Relaxed structures from a DFT study of these cases:
- a single Mo adatom on bare WC(0001), ending in W
- a 2-atom Mo cluster on bare WC(0001), ending in W
- a 3-atom Mo cluster on bare WC(0001), ending in W
- a 4-atom Mo cluster on bare WC(0001), ending in W
- a 5-atom Mo cluster on bare WC(0001), ending in W
- a 6-atom Mo cluster on bare WC(0001), ending in W

They can include metastable forms and reference structures, such as a clean host or a free molecule. Learned potentials proposed many of the starting structures, and made any amorphous part.

A slab (C36MoW48), relaxed in r2SCAN+rVV10 with the first 36 atoms held:
85
Lattice="10.0706 0 0 -5.0353 8.7213 0 0 0 27" pbc="T T F"
W 0 0 2
W 5.035 0 2
W 2.518 1.454 2
W 7.553 1.454 2
W 0 2.907 2
W 5.035 2.907 2
W -2.518 4.361 2
W 2.518 4.361 2
W 0 5.814 2
W 5.035 5.814 2
W -2.518 7.268 2
W 2.518 7.268 2
C 1.678 0 3.416
C 6.714 0 3.416
C -0.839 1.454 3.416
C 4.196 1.454 3.416
C 1.678 2.907 3.416
C 6.714 2.907 3.416
C -0.839 4.361 3.416
C 4.196 4.361 3.416
C -3.357 5.814 3.416
C 1.678 5.814 3.416
C -0.839 7.268 3.416
C 4.196 7.268 3.416
W 0 0 4.833
W 5.035 0 4.833
W 2.518 1.454 4.833
W 7.553 1.454 4.833
W 0 2.907 4.833
W 5.035 2.907 4.833
W -2.518 4.361 4.833
W 2.518 4.361 4.833
W 0 5.814 4.833
W 5.035 5.814 4.833
W -2.518 7.268 4.833
W 2.518 7.268 4.833
C 1.679 0 6.252
C 6.713 0.001 6.252
C -0.84 1.455 6.252
C 4.196 1.454 6.254
C 1.679 2.907 6.253
C 6.714 2.907 6.253
C -0.839 4.361 6.254
C 4.196 4.36 6.252
C -3.356 5.814 6.252
C 1.678 5.814 6.252
C -0.839 7.268 6.252
C 4.196 7.268 6.256
W 0.001 0.002 7.667
W 5.035 0.001 7.667
W 2.518 1.453 7.667
W 7.551 1.457 7.67
W -0.001 2.908 7.667
W 5.035 2.907 7.667
W -2.517 4.361 7.667
W 2.516 4.357 7.67
W 0 5.814 7.667
W 5.037 5.812 7.667
W -2.514 7.268 7.67
W 2.515 7.268 7.667
C 6.706 0.017 9.094
C 4.196 1.454 9.098
C 9.22 1.469 9.094
C 1.683 2.915 9.113
C 6.718 2.9 9.113
C 4.185 4.345 9.094
C -0.839 4.361 9.098
C -3.338 5.816 9.094
C 1.67 5.797 9.094
C -0.848 7.268 9.113
C 4.196 7.268 9.099
C -3.338 8.719 9.094
W 0.007 0.012 10.482
W 5.02 0.003 10.456
W 7.561 1.44 10.471
W 2.528 1.465 10.456
W 0.005 2.922 10.456
W 5.04 2.893 10.456
W -2.508 4.349 10.456
W 2.526 4.375 10.471
W -0.015 5.811 10.456
W 5.043 5.802 10.482
W -2.533 7.268 10.472
W 2.503 7.268 10.482
Mo 4.197 7.266 12.354

A slab (C36MoW48), relaxed in RPBE with the first 36 atoms held:
85
Lattice="10.0706 0 0 -5.0353 8.7213 0 0 0 27" pbc="T T F"
W 0 0 2
W 5.035 0 2
W 2.518 1.454 2
W 7.553 1.454 2
W 0 2.907 2
W 5.035 2.907 2
W -2.518 4.361 2
W 2.518 4.361 2
W 0 5.814 2
W 5.035 5.814 2
W -2.518 7.268 2
W 2.518 7.268 2
C 1.678 0 3.416
C 6.714 0 3.416
C -0.839 1.454 3.416
C 4.196 1.454 3.416
C 1.678 2.907 3.416
C 6.714 2.907 3.416
C -0.839 4.361 3.416
C 4.196 4.361 3.416
C -3.357 5.814 3.416
C 1.678 5.814 3.416
C -0.839 7.268 3.416
C 4.196 7.268 3.416
W 0 0 4.833
W 5.035 0 4.833
W 2.518 1.454 4.833
W 7.553 1.454 4.833
W 0 2.907 4.833
W 5.035 2.907 4.833
W -2.518 4.361 4.833
W 2.518 4.361 4.833
W 0 5.814 4.833
W 5.035 5.814 4.833
W -2.518 7.268 4.833
W 2.518 7.268 4.833
C 1.679 0.001 6.27
C 6.713 0 6.27
C -0.839 1.454 6.27
C 4.196 1.454 6.273
C 1.679 2.908 6.271
C 6.714 2.907 6.271
C -0.839 4.361 6.273
C 4.196 4.36 6.271
C -3.356 5.814 6.27
C 1.678 5.814 6.27
C -0.84 7.268 6.271
C 4.196 7.268 6.275
W 0.001 0.002 7.703
W 5.035 0 7.702
W 2.518 1.453 7.702
W 7.551 1.457 7.705
W 0 2.907 7.702
W 5.035 2.907 7.702
W -2.517 4.361 7.702
W 2.516 4.358 7.705
W 0 5.814 7.702
W 5.036 5.812 7.703
W -2.514 7.268 7.705
W 2.515 7.268 7.703
C 6.706 0.015 9.147
C 9.222 1.468 9.147
C 4.187 4.347 9.147
C -3.34 5.816 9.146
C 1.671 5.799 9.147
C -3.34 8.72 9.147
C 4.196 1.454 9.151
C 1.683 2.915 9.166
C 6.718 2.9 9.166
C -0.839 4.361 9.151
C -0.848 7.268 9.166
C 4.196 7.268 9.157
W 5.021 0.003 10.522
W 7.56 1.441 10.537
W 2.527 1.464 10.523
W 0.004 2.921 10.522
W 5.04 2.894 10.523
W -2.508 4.35 10.522
W 2.525 4.373 10.537
W -0.014 5.811 10.522
W -2.532 7.268 10.537
W 0.007 0.012 10.556
W 5.042 5.802 10.556
W 2.503 7.268 10.556
Mo 4.196 7.267 12.454

A slab (C36MoW48), relaxed in PBEsol with the first 36 atoms held:
85
Lattice="10.0706 0 0 -5.0353 8.7213 0 0 0 27" pbc="T T F"
W 0 0 2
W 5.035 0 2
W 2.518 1.454 2
W 7.553 1.454 2
W 0 2.907 2
W 5.035 2.907 2
W -2.518 4.361 2
W 2.518 4.361 2
W 0 5.814 2
W 5.035 5.814 2
W -2.518 7.268 2
W 2.518 7.268 2
C 1.678 0 3.416
C 6.714 0 3.416
C -0.839 1.454 3.416
C 4.196 1.454 3.416
C 1.678 2.907 3.416
C 6.714 2.907 3.416
C -0.839 4.361 3.416
C 4.196 4.361 3.416
C -3.357 5.814 3.416
C 1.678 5.814 3.416
C -0.839 7.268 3.416
C 4.196 7.268 3.416
W 0 0 4.833
W 5.035 0 4.833
W 2.518 1.454 4.833
W 7.553 1.454 4.833
W 0 2.907 4.833
W 5.035 2.907 4.833
W -2.518 4.361 4.833
W 2.518 4.361 4.833
W 0 5.814 4.833
W 5.035 5.814 4.833
W -2.518 7.268 4.833
W 2.518 7.268 4.833
C 1.68 0.001 6.246
C 6.713 0.001 6.246
C -0.84 1.455 6.246
C 4.196 1.454 6.248
C 1.679 2.908 6.247
C 6.714 2.907 6.247
C -0.839 4.361 6.248
C 4.196 4.359 6.246
C -3.356 5.814 6.246
C 1.678 5.814 6.246
C -0.84 7.268 6.247
C 4.196 7.268 6.251
W 0.001 0.003 7.658
W 5.035 0 7.659
W 2.518 1.454 7.659
W 7.551 1.457 7.662
W 0 2.908 7.659
W 5.035 2.907 7.659
W -2.517 4.361 7.659
W 2.516 4.358 7.662
W 0 5.814 7.659
W 5.037 5.812 7.658
W -2.514 7.268 7.662
W 2.515 7.268 7.658
C 6.706 0.016 9.081
C 4.196 1.454 9.085
C 9.221 1.469 9.081
C 1.683 2.916 9.101
C 6.719 2.899 9.101
C 4.186 4.346 9.081
C -0.839 4.361 9.085
C -3.339 5.816 9.081
C 1.67 5.798 9.081
C -0.849 7.268 9.101
C 4.196 7.268 9.087
C -3.339 8.72 9.081
W 5.021 0.004 10.436
W 2.528 1.465 10.436
W 0.004 2.922 10.435
W 5.039 2.893 10.436
W -2.507 4.35 10.436
W -0.015 5.811 10.435
W 0.007 0.013 10.464
W 7.561 1.439 10.451
W 2.526 4.375 10.451
W 5.043 5.802 10.464
W -2.534 7.268 10.451
W 2.503 7.268 10.464
Mo 4.196 7.267 12.32

A slab (C36Mo2W48), relaxed in r2SCAN+rVV10 with the first 36 atoms held:
86
Lattice="10.0706 0 0 -5.0353 8.7213 0 0 0 27" pbc="T T F"
W 0 0 2
W 5.035 0 2
W 2.518 1.454 2
W 7.553 1.454 2
W 0 2.907 2
W 5.035 2.907 2
W -2.518 4.361 2
W 2.518 4.361 2
W 0 5.814 2
W 5.035 5.814 2
W -2.518 7.268 2
W 2.518 7.268 2
C 1.678 0 3.416
C 6.714 0 3.416
C -0.839 1.454 3.416
C 4.196 1.454 3.416
C 1.678 2.907 3.416
C 6.714 2.907 3.416
C -0.839 4.361 3.416
C 4.196 4.361 3.416
C -3.357 5.814 3.416
C 1.678 5.814 3.416
C -0.839 7.268 3.416
C 4.196 7.268 3.416
W 0 0 4.833
W 5.035 0 4.833
W 2.518 1.454 4.833
W 7.553 1.454 4.833
W 0 2.907 4.833
W 5.035 2.907 4.833
W -2.518 4.361 4.833
W 2.518 4.361 4.833
W 0 5.814 4.833
W 5.035 5.814 4.833
W -2.518 7.268 4.833
W 2.518 7.268 4.833
C 1.678 0.003 6.255
C 6.716 0 6.255
C -0.839 1.454 6.256
C 4.194 1.454 6.258
C 1.678 2.906 6.254
C 6.715 2.907 6.258
C -0.839 4.358 6.253
C 4.197 4.36 6.255
C -3.356 5.815 6.252
C 1.679 5.814 6.252
C -0.839 7.268 6.252
C 4.196 7.268 6.252
W -0.002 0.003 7.669
W 7.556 1.45 7.671
W 2.518 1.456 7.674
W 0.001 2.905 7.674
W 5.035 2.91 7.669
W -2.514 4.361 7.664
W 2.517 4.362 7.667
W 0.001 5.81 7.662
W 5.033 5.816 7.665
W -2.521 7.268 7.663
W 2.518 7.268 7.668
W -0.002 8.719 7.669
C 1.675 0.003 9.104
C 4.187 1.463 9.114
C 9.231 1.45 9.109
C 1.674 2.904 9.114
C 6.728 2.907 9.109
C -0.827 4.359 9.096
C 4.178 4.378 9.084
C -3.364 5.835 9.092
C 1.681 5.807 9.1
C -0.846 7.248 9.083
C 4.194 7.264 9.102
C 1.681 8.711 9.097
W 0.012 5.806 10.446
W 2.51 1.444 10.478
W 7.551 1.439 10.535
W 0.003 2.908 10.473
W 5.052 2.962 10.502
W -2.52 4.383 10.474
W 2.517 4.35 10.456
W 5.043 5.837 10.456
W 2.528 7.245 10.452
W -2.509 7.281 10.452
W -5.033 8.716 10.455
W -0.007 8.698 10.461
Mo 5.368 1.495 12.529
Mo 7.088 2.958 12.543

A slab (C36Mo2W48), relaxed in r2SCAN+rVV10 with the first 36 atoms held:
86
Lattice="10.0706 0 0 -5.0353 8.7213 0 0 0 27" pbc="T T F"
W 0 0 2
W 5.035 0 2
W 2.518 1.454 2
W 7.553 1.454 2
W 0 2.907 2
W 5.035 2.907 2
W -2.518 4.361 2
W 2.518 4.361 2
W 0 5.814 2
W 5.035 5.814 2
W -2.518 7.268 2
W 2.518 7.268 2
C 1.678 0 3.416
C 6.714 0 3.416
C -0.839 1.454 3.416
C 4.196 1.454 3.416
C 1.678 2.907 3.416
C 6.714 2.907 3.416
C -0.839 4.361 3.416
C 4.196 4.361 3.416
C -3.357 5.814 3.416
C 1.678 5.814 3.416
C -0.839 7.268 3.416
C 4.196 7.268 3.416
W 0 0 4.833
W 5.035 0 4.833
W 2.518 1.454 4.833
W 7.553 1.454 4.833
W 0 2.907 4.833
W 5.035 2.907 4.833
W -2.518 4.361 4.833
W 2.518 4.361 4.833
W 0 5.814 4.833
W 5.035 5.814 4.833
W -2.518 7.268 4.833
W 2.518 7.268 4.833
C 1.679 0 6.257
C -0.838 1.453 6.255
C 4.197 1.451 6.253
C 1.679 2.908 6.252
C 6.714 2.907 6.252
C -0.839 4.361 6.252
C 4.197 4.361 6.252
C -3.355 5.815 6.255
C 1.678 5.817 6.254
C -0.839 7.268 6.255
C 4.194 7.269 6.258
C 1.678 8.72 6.254
W 0 0.003 7.669
W 2.521 1.454 7.664
W 7.552 1.455 7.667
W -0.003 2.909 7.665
W 5.036 2.903 7.662
W -2.517 4.361 7.668
W 2.514 4.361 7.664
W -0.002 5.817 7.669
W 5.033 5.812 7.669
W -2.514 7.264 7.671
W 2.518 7.27 7.674
W 0.001 8.719 7.674
C 1.693 -0.001 9.109
C 4.208 1.452 9.096
C 9.213 1.471 9.084
C 1.672 2.927 9.093
C 6.716 2.9 9.1
C 4.19 4.341 9.083
C -0.842 4.357 9.102
C 1.675 5.817 9.104
C 6.717 5.804 9.097
C -0.84 7.264 9.109
C 4.187 7.277 9.115
C 1.674 8.718 9.114
W 5.047 2.899 10.446
W 5.038 0 10.472
W 0.016 0.056 10.501
W 7.553 1.444 10.456
W 2.515 1.475 10.474
W 0.007 2.929 10.456
W 7.563 4.337 10.451
W 2.526 4.374 10.452
W 0.003 5.809 10.455
W 5.029 5.791 10.461
W -2.519 7.252 10.534
W 2.51 7.258 10.478
Mo 2.045 0.054 12.546
Mo 5.368 7.314 12.53

A slab (C36Mo2W48), relaxed in RPBE with the first 36 atoms held:
86
Lattice="10.0706 0 0 -5.0353 8.7213 0 0 0 27" pbc="T T F"
W 0 0 2
W 5.035 0 2
W 2.518 1.454 2
W 7.553 1.454 2
W 0 2.907 2
W 5.035 2.907 2
W -2.518 4.361 2
W 2.518 4.361 2
W 0 5.814 2
W 5.035 5.814 2
W -2.518 7.268 2
W 2.518 7.268 2
C 1.678 0 3.416
C 6.714 0 3.416
C -0.839 1.454 3.416
C 4.196 1.454 3.416
C 1.678 2.907 3.416
C 6.714 2.907 3.416
C -0.839 4.361 3.416
C 4.196 4.361 3.416
C -3.357 5.814 3.416
C 1.678 5.814 3.416
C -0.839 7.268 3.416
C 4.196 7.268 3.416
W 0 0 4.833
W 5.035 0 4.833
W 2.518 1.454 4.833
W 7.553 1.454 4.833
W 0 2.907 4.833
W 5.035 2.907 4.833
W -2.518 4.361 4.833
W 2.518 4.361 4.833
W 0 5.814 4.833
W 5.035 5.814 4.833
W -2.518 7.268 4.833
W 2.518 7.268 4.833
C 1.678 0.003 6.273
C 6.716 0 6.273
C -0.839 1.454 6.274
C 4.194 1.455 6.276
C 1.678 2.906 6.273
C 6.714 2.907 6.276
C -0.839 4.358 6.271
C 4.197 4.36 6.273
C -3.356 5.815 6.271
C 1.68 5.814 6.271
C -0.839 7.269 6.27
C 4.196 7.268 6.271
W -0.002 0.003 7.704
W 2.519 1.456 7.71
W 7.556 1.451 7.707
W 0.001 2.905 7.709
W 5.035 2.91 7.706
W -2.514 4.36 7.7
W 2.517 4.361 7.702
W 0 5.81 7.697
W 5.034 5.815 7.7
W -2.521 7.268 7.698
W 2.518 7.268 7.702
W -0.002 8.72 7.704
C -0.83 4.359 9.148
C 4.181 4.375 9.139
C -3.361 5.832 9.145
C -0.844 7.252 9.135
C 1.683 8.711 9.149
C 1.675 0.003 9.156
C 4.189 1.464 9.168
C 9.226 1.451 9.163
C 1.673 2.904 9.166
C 6.727 2.905 9.165
C 1.68 5.807 9.151
C 4.195 7.264 9.153
W 2.508 1.445 10.546
W 0.002 2.906 10.539
W -2.52 4.383 10.543
W 2.518 4.352 10.523
W 0.01 5.807 10.511
W 5.041 5.836 10.521
W 2.526 7.246 10.517
W -2.509 7.279 10.518
W -5.033 8.718 10.521
W -0.001 8.699 10.531
W 7.548 1.436 10.608
W 5.048 2.957 10.576
Mo 5.356 1.496 12.651
Mo 7.076 2.958 12.664

A slab (C36Mo2W48), relaxed in PBEsol with the first 36 atoms held:
86
Lattice="10.0706 0 0 -5.0353 8.7213 0 0 0 27" pbc="T T F"
W 0 0 2
W 5.035 0 2
W 2.518 1.454 2
W 7.553 1.454 2
W 0 2.907 2
W 5.035 2.907 2
W -2.518 4.361 2
W 2.518 4.361 2
W 0 5.814 2
W 5.035 5.814 2
W -2.518 7.268 2
W 2.518 7.268 2
C 1.678 0 3.416
C 6.714 0 3.416
C -0.839 1.454 3.416
C 4.196 1.454 3.416
C 1.678 2.907 3.416
C 6.714 2.907 3.416
C -0.839 4.361 3.416
C 4.196 4.361 3.416
C -3.357 5.814 3.416
C 1.678 5.814 3.416
C -0.839 7.268 3.416
C 4.196 7.268 3.416
W 0 0 4.833
W 5.035 0 4.833
W 2.518 1.454 4.833
W 7.553 1.454 4.833
W 0 2.907 4.833
W 5.035 2.907 4.833
W -2.518 4.361 4.833
W 2.518 4.361 4.833
W 0 5.814 4.833
W 5.035 5.814 4.833
W -2.518 7.268 4.833
W 2.518 7.268 4.833
C 1.678 0.003 6.248
C 6.716 0 6.248
C -0.839 1.454 6.25
C 1.678 2.905 6.248
C -0.838 4.358 6.246
C 4.197 4.36 6.248
C -3.356 5.815 6.246
C 1.679 5.814 6.246
C -0.839 7.268 6.246
C 4.197 7.268 6.246
C 4.194 1.454 6.251
C 6.715 2.907 6.251
W -0.001 0.003 7.661
W 2.518 1.456 7.667
W 7.556 1.45 7.662
W 0.001 2.904 7.666
W 5.035 2.91 7.66
W -2.514 4.361 7.655
W 2.516 4.361 7.659
W 0.001 5.809 7.654
W 5.033 5.816 7.657
W -2.521 7.268 7.655
W 2.518 7.268 7.659
W -0.002 8.719 7.66
C 1.676 0.003 9.091
C 4.188 1.463 9.101
C 9.229 1.45 9.098
C 1.673 2.904 9.102
C 6.729 2.906 9.092
C -0.828 4.358 9.084
C 4.178 4.38 9.072
C -3.361 5.834 9.08
C 1.68 5.806 9.086
C -0.845 7.249 9.071
C 4.195 7.265 9.089
C 1.682 8.708 9.082
W 2.516 4.351 10.436
W 0.011 5.806 10.426
W 5.043 5.836 10.436
W 2.528 7.244 10.431
W -2.509 7.28 10.433
W -5.032 8.716 10.436
W -0.002 8.699 10.442
W 2.51 1.445 10.461
W 7.545 1.434 10.512
W 0 2.905 10.455
W 5.052 2.964 10.477
W -2.521 4.38 10.455
Mo 5.354 1.498 12.503
Mo 7.049 2.958 12.517

A slab (C36Mo3W48, net moment 0.7 μB), relaxed in r2SCAN+rVV10 with the first 36 atoms held:
87
Lattice="10.0706 0 0 -5.0353 8.7213 0 0 0 27" pbc="T T F"
W 0 0 2
W 5.035 0 2
W 2.518 1.454 2
W 7.553 1.454 2
W 0 2.907 2
W 5.035 2.907 2
W -2.518 4.361 2
W 2.518 4.361 2
W 0 5.814 2
W 5.035 5.814 2
W -2.518 7.268 2
W 2.518 7.268 2
C 1.678 0 3.416
C 6.714 0 3.416
C -0.839 1.454 3.416
C 4.196 1.454 3.416
C 1.678 2.907 3.416
C 6.714 2.907 3.416
C -0.839 4.361 3.416
C 4.196 4.361 3.416
C -3.357 5.814 3.416
C 1.678 5.814 3.416
C -0.839 7.268 3.416
C 4.196 7.268 3.416
W 0 0 4.833
W 5.035 0 4.833
W 2.518 1.454 4.833
W 7.553 1.454 4.833
W 0 2.907 4.833
W 5.035 2.907 4.833
W -2.518 4.361 4.833
W 2.518 4.361 4.833
W 0 5.814 4.833
W 5.035 5.814 4.833
W -2.518 7.268 4.833
W 2.518 7.268 4.833
C 4.196 4.361 6.249
C 1.678 5.813 6.249
C 4.199 7.27 6.248
C 1.68 0.003 6.253
C 6.713 0.001 6.255
C -0.839 1.454 6.254
C 4.196 1.453 6.255
C 1.678 2.906 6.253
C 6.713 2.906 6.254
C -0.839 4.357 6.252
C -3.355 5.815 6.25
C -0.839 7.267 6.25
W 0.005 0.006 7.671
W 2.523 1.454 7.676
W 7.551 1.452 7.672
W 0.002 2.901 7.676
W 5.033 2.911 7.671
W -2.516 4.361 7.664
W 2.514 4.364 7.664
W -0.003 5.806 7.667
W 5.035 5.822 7.661
W -2.518 7.267 7.665
W 2.519 7.266 7.661
W -0.004 8.718 7.675
C 1.685 0.003 9.107
C -0.836 1.45 9.11
C 4.195 1.453 9.118
C 1.679 2.908 9.108
C 6.721 2.904 9.097
C -0.831 4.353 9.099
C 4.182 4.387 9.073
C -3.365 5.836 9.084
C 1.667 5.799 9.084
C -0.848 7.245 9.084
C 4.217 7.277 9.086
C 1.671 8.703 9.094
W 5.046 5.842 10.45
W 0.027 -0.001 10.464
W 7.552 1.431 10.542
W 2.53 1.469 10.474
W 0.012 2.907 10.48
W 5.039 3.001 10.488
W 2.519 4.349 10.455
W -2.525 4.38 10.465
W 0.009 5.795 10.457
W 2.537 7.238 10.456
W -2.518 7.277 10.452
W 0.008 8.629 10.514
Mo 5.179 1.558 12.531
Mo 1.833 8.577 12.51
Mo 7.184 2.926 12.552

A slab (C36Mo3W48), relaxed in r2SCAN+rVV10 with the first 36 atoms held:
87
Lattice="10.0706 0 0 -5.0353 8.7213 0 0 0 27" pbc="T T F"
W 0 0 2
W 5.035 0 2
W 2.518 1.454 2
W 7.553 1.454 2
W 0 2.907 2
W 5.035 2.907 2
W -2.518 4.361 2
W 2.518 4.361 2
W 0 5.814 2
W 5.035 5.814 2
W -2.518 7.268 2
W 2.518 7.268 2
C 1.678 0 3.416
C 6.714 0 3.416
C -0.839 1.454 3.416
C 4.196 1.454 3.416
C 1.678 2.907 3.416
C 6.714 2.907 3.416
C -0.839 4.361 3.416
C 4.196 4.361 3.416
C -3.357 5.814 3.416
C 1.678 5.814 3.416
C -0.839 7.268 3.416
C 4.196 7.268 3.416
W 0 0 4.833
W 5.035 0 4.833
W 2.518 1.454 4.833
W 7.553 1.454 4.833
W 0 2.907 4.833
W 5.035 2.907 4.833
W -2.518 4.361 4.833
W 2.518 4.361 4.833
W 0 5.814 4.833
W 5.035 5.814 4.833
W -2.518 7.268 4.833
W 2.518 7.268 4.833
C -0.837 7.268 6.248
C 1.677 0.003 6.252
C 6.718 0.004 6.251
C -0.84 1.453 6.257
C 4.194 1.454 6.252
C 1.676 2.908 6.254
C 6.716 2.907 6.259
C -0.841 4.359 6.257
C 4.192 4.361 6.254
C 1.679 5.812 6.252
C 6.714 5.812 6.257
C 4.196 7.273 6.256
W -0.002 0.007 7.678
W 5.04 0 7.657
W 2.514 1.452 7.665
W 7.555 1.46 7.68
W -0.001 2.905 7.675
W 5.032 2.903 7.666
W -2.517 4.36 7.679
W 2.516 4.358 7.67
W 0.007 5.806 7.662
W 5.03 5.814 7.663
W -2.514 7.269 7.66
W 2.517 7.272 7.661
C 1.677 0.002 9.09
C 6.712 0.022 9.089
C 4.186 1.433 9.074
C 9.225 1.446 9.126
C 1.674 2.906 9.112
C 6.726 2.906 9.131
C 4.18 4.348 9.096
C -0.826 4.354 9.092
C 1.67 5.793 9.09
C 6.706 5.82 9.1
C -0.809 7.268 9.075
C 4.18 7.283 9.095
W 5.041 0.01 10.441
W -2.472 7.278 10.435
W 7.543 1.441 10.491
W 2.52 1.467 10.45
W -0.003 2.909 10.464
W 5.024 2.894 10.458
W -2.503 4.392 10.539
W 2.485 4.359 10.479
W -0.003 5.82 10.452
W 4.992 5.831 10.481
W 2.492 7.264 10.464
W -5.02 8.705 10.552
Mo 5.866 4.09 12.503
Mo 6.346 6.443 12.522
Mo 3.979 7.303 12.479

A slab (C36Mo3W48), relaxed in RPBE with the first 36 atoms held:
87
Lattice="10.0706 0 0 -5.0353 8.7213 0 0 0 27" pbc="T T F"
W 0 0 2
W 5.035 0 2
W 2.518 1.454 2
W 7.553 1.454 2
W 0 2.907 2
W 5.035 2.907 2
W -2.518 4.361 2
W 2.518 4.361 2
W 0 5.814 2
W 5.035 5.814 2
W -2.518 7.268 2
W 2.518 7.268 2
C 1.678 0 3.416
C 6.714 0 3.416
C -0.839 1.454 3.416
C 4.196 1.454 3.416
C 1.678 2.907 3.416
C 6.714 2.907 3.416
C -0.839 4.361 3.416
C 4.196 4.361 3.416
C -3.357 5.814 3.416
C 1.678 5.814 3.416
C -0.839 7.268 3.416
C 4.196 7.268 3.416
W 0 0 4.833
W 5.035 0 4.833
W 2.518 1.454 4.833
W 7.553 1.454 4.833
W 0 2.907 4.833
W 5.035 2.907 4.833
W -2.518 4.361 4.833
W 2.518 4.361 4.833
W 0 5.814 4.833
W 5.035 5.814 4.833
W -2.518 7.268 4.833
W 2.518 7.268 4.833
C 1.678 0.002 6.272
C 6.713 0.002 6.274
C -0.839 1.454 6.272
C 4.196 1.453 6.273
C 1.678 2.906 6.272
C 6.713 2.906 6.273
C -0.838 4.358 6.269
C 4.196 4.361 6.269
C -3.356 5.815 6.269
C 1.679 5.813 6.269
C -0.839 7.268 6.269
C 4.198 7.27 6.268
W 0.002 0.005 7.707
W 2.522 1.453 7.71
W 7.551 1.454 7.708
W 0.002 2.902 7.708
W 5.033 2.911 7.708
W -2.516 4.362 7.699
W 2.516 4.363 7.698
W -0.001 5.807 7.699
W 5.035 5.821 7.697
W -2.519 7.266 7.699
W 2.52 7.267 7.698
W -0.002 8.719 7.709
C -0.829 4.355 9.146
C 4.187 4.379 9.132
C -3.365 5.832 9.137
C 1.669 5.798 9.135
C -0.847 7.25 9.136
C 4.211 7.274 9.143
C 1.682 0.001 9.158
C -0.838 1.453 9.164
C 4.198 1.453 9.169
C 1.679 2.906 9.158
C 6.717 2.911 9.152
C 1.679 8.713 9.153
W 0.021 0 10.535
W 2.524 1.457 10.538
W 0.017 2.906 10.538
W 2.521 4.35 10.519
W -2.516 4.385 10.537
W 0.008 5.793 10.52
W 5.043 5.837 10.518
W 2.524 7.24 10.535
W -2.515 7.277 10.519
W 7.554 1.45 10.615
W 5.039 2.986 10.567
W 0.007 8.643 10.573
Mo 5.196 1.477 12.646
Mo 1.993 8.617 12.642
Mo 7.085 2.985 12.651

A slab (C36Mo3W48), relaxed in PBEsol with the first 36 atoms held:
87
Lattice="10.0706 0 0 -5.0353 8.7213 0 0 0 27" pbc="T T F"
W 0 0 2
W 5.035 0 2
W 2.518 1.454 2
W 7.553 1.454 2
W 0 2.907 2
W 5.035 2.907 2
W -2.518 4.361 2
W 2.518 4.361 2
W 0 5.814 2
W 5.035 5.814 2
W -2.518 7.268 2
W 2.518 7.268 2
C 1.678 0 3.416
C 6.714 0 3.416
C -0.839 1.454 3.416
C 4.196 1.454 3.416
C 1.678 2.907 3.416
C 6.714 2.907 3.416
C -0.839 4.361 3.416
C 4.196 4.361 3.416
C -3.357 5.814 3.416
C 1.678 5.814 3.416
C -0.839 7.268 3.416
C 4.196 7.268 3.416
W 0 0 4.833
W 5.035 0 4.833
W 2.518 1.454 4.833
W 7.553 1.454 4.833
W 0 2.907 4.833
W 5.035 2.907 4.833
W -2.518 4.361 4.833
W 2.518 4.361 4.833
W 0 5.814 4.833
W 5.035 5.814 4.833
W -2.518 7.268 4.833
W 2.518 7.268 4.833
C 1.678 0.003 6.247
C 6.713 0.002 6.249
C -0.839 1.454 6.248
C 4.196 1.454 6.249
C 1.678 2.905 6.247
C 6.713 2.906 6.249
C -0.838 4.358 6.245
C 4.196 4.361 6.244
C -3.356 5.815 6.245
C 1.679 5.813 6.245
C -0.84 7.267 6.244
C 4.198 7.271 6.244
W 0.003 0.006 7.665
W 2.522 1.454 7.668
W 7.551 1.454 7.662
W 0.003 2.901 7.666
W 5.032 2.911 7.663
W -2.516 4.362 7.654
W 2.515 4.363 7.656
W -0.001 5.806 7.656
W 5.034 5.822 7.655
W -2.52 7.266 7.656
W 2.52 7.266 7.654
W -0.003 8.717 7.663
C 1.682 0.001 9.094
C -0.834 1.453 9.098
C 4.196 1.453 9.103
C 1.681 2.907 9.094
C 6.716 2.914 9.08
C -0.825 4.355 9.08
C 4.184 4.385 9.068
C -3.366 5.833 9.072
C 1.669 5.796 9.072
C -0.85 7.245 9.069
C 4.212 7.275 9.079
C 1.679 8.711 9.08
W -2.514 4.384 10.449
W 2.519 4.35 10.434
W 0.011 5.791 10.434
W 5.046 5.838 10.434
W 2.524 7.245 10.448
W -2.516 7.279 10.434
W 2.529 1.455 10.454
W 7.552 1.452 10.513
W 0.018 2.908 10.454
W 5.044 2.997 10.477
W 0.006 8.633 10.479
W -5.015 8.72 10.453
Mo 5.197 1.467 12.49
Mo 7.055 2.981 12.502
Mo 1.981 8.633 12.499
